Relaxed structures: Pm-3m LuPd(110) on Fm-3m Co(100)

3 cells of LuPd(110) on 8 of Co(100), with [1-10] along [011]; the film is strained by +3.1% and −2.8% in the plane and +0.1% along its normal. The learned potential PET-MAD placed the film on the substrate, for up to three pairs of terminations. DFT then relaxed up to 6 Å on each side of the interface, with the rest of the substrate held and the rest of the film rigid, and the same atoms of each slab alone.

The interface (56 Co, 15 Lu and 15 Pd atoms), relaxed in r2SCAN+rVV10:
86
Lattice="4.953 0 0 0 9.9059 0 0 0 35.84" pbc="T T F"
Co 0 0 6.836
Co 2.477 0 6.836
Co 0 2.477 6.836
Co 2.477 2.477 6.836
Co 0 4.953 6.836
Co 2.477 4.953 6.836
Co 0 7.429 6.836
Co 2.477 7.429 6.836
Co 1.238 1.238 8.587
Co 3.715 1.238 8.587
Co 1.238 3.715 8.587
Co 3.715 3.715 8.587
Co 1.238 6.191 8.587
Co 3.715 6.191 8.587
Co 1.238 8.668 8.587
Co 3.715 8.668 8.587
Co 0 0 10.338
Co 2.477 0 10.338
Co 0 2.477 10.338
Co 2.477 2.477 10.338
Co 0 4.953 10.338
Co 2.477 4.953 10.338
Co 0 7.429 10.338
Co 2.477 7.429 10.338
Co 1.238 1.238 12.089
Co 3.715 1.238 12.089
Co 1.238 3.715 12.089
Co 3.715 3.715 12.089
Co 1.238 6.191 12.089
Co 3.715 6.191 12.089
Co 1.238 8.668 12.089
Co 3.715 8.668 12.089
Co 0.009 2.485 13.823
Co 2.468 2.485 13.823
Co 0.006 4.964 13.845
Co 2.471 4.964 13.845
Co 0.006 7.419 13.846
Co 2.471 7.419 13.846
Co 0.009 9.897 13.824
Co 2.468 9.897 13.824
Co 3.715 1.238 15.489
Co 3.715 3.726 15.539
Co 3.715 8.657 15.544
Co 1.238 1.239 15.571
Co 1.238 3.709 15.59
Co 1.238 6.191 15.637
Co 3.715 6.192 15.615
Co 1.238 8.672 15.592
Co 2.529 0.033 17.26
Co 4.9 0.033 17.26
Co 2.531 2.447 17.259
Co 4.898 2.447 17.259
Co 2.489 4.898 17.325
Co 4.941 4.898 17.325
Co 2.487 7.48 17.33
Co 4.942 7.481 17.33
Pd 3.714 1.221 19.473
Lu 1.238 2.906 19.522
Lu 1.238 6.17 19.487
Lu 1.238 9.426 19.519
Pd 3.714 4.488 19.613
Pd 3.714 7.841 19.622
Pd 1.236 1.213 21.863
Lu 3.714 2.849 21.872
Pd 1.236 4.519 21.882
Lu 3.714 6.165 21.869
Pd 1.236 7.814 21.882
Lu 3.714 9.485 21.871
Pd 3.717 1.213 24.276
Lu 1.24 2.864 24.276
Pd 3.717 4.515 24.276
Lu 1.24 6.166 24.276
Pd 3.717 7.817 24.276
Lu 1.24 9.468 24.276
Lu 3.705 2.864 26.634
Lu 3.705 6.166 26.634
Lu 3.705 9.468 26.634
Pd 1.229 1.215 26.749
Pd 1.229 4.517 26.749
Pd 1.229 7.819 26.749
Pd 3.69 1.218 28.872
Pd 3.69 4.52 28.872
Pd 3.69 7.822 28.872
Lu 1.221 2.87 29.076
Lu 1.221 6.172 29.076
Lu 1.221 9.474 29.076

The strained slab of Pm-3m LuPd(110) alone (15 Lu and 15 Pd atoms), relaxed in r2SCAN+rVV10:
30
Lattice="4.953 0 0 0 9.9059 0 0 0 23.04" pbc="T T F"
Lu 1.233 2.864 6.755
Lu 1.233 6.166 6.755
Lu 1.233 9.468 6.755
Pd 3.706 1.212 6.945
Pd 3.706 4.514 6.945
Pd 3.706 7.816 6.945
Pd 1.234 1.212 9.064
Lu 3.712 2.862 9.143
Pd 1.234 4.514 9.064
Lu 3.712 6.164 9.143
Pd 1.234 7.816 9.064
Lu 3.712 9.466 9.143
Pd 3.717 1.211 11.519
Lu 1.241 2.862 11.519
Pd 3.717 4.513 11.519
Lu 1.241 6.164 11.519
Pd 3.717 7.815 11.519
Lu 1.241 9.466 11.519
Lu 3.706 2.862 13.877
Lu 3.706 6.164 13.877
Lu 3.706 9.466 13.877
Pd 1.229 1.213 13.991
Pd 1.229 4.515 13.991
Pd 1.229 7.817 13.991
Pd 3.691 1.216 16.115
Pd 3.691 4.518 16.115
Pd 3.691 7.82 16.115
Lu 1.222 2.868 16.319
Lu 1.222 6.17 16.319
Lu 1.222 9.472 16.319
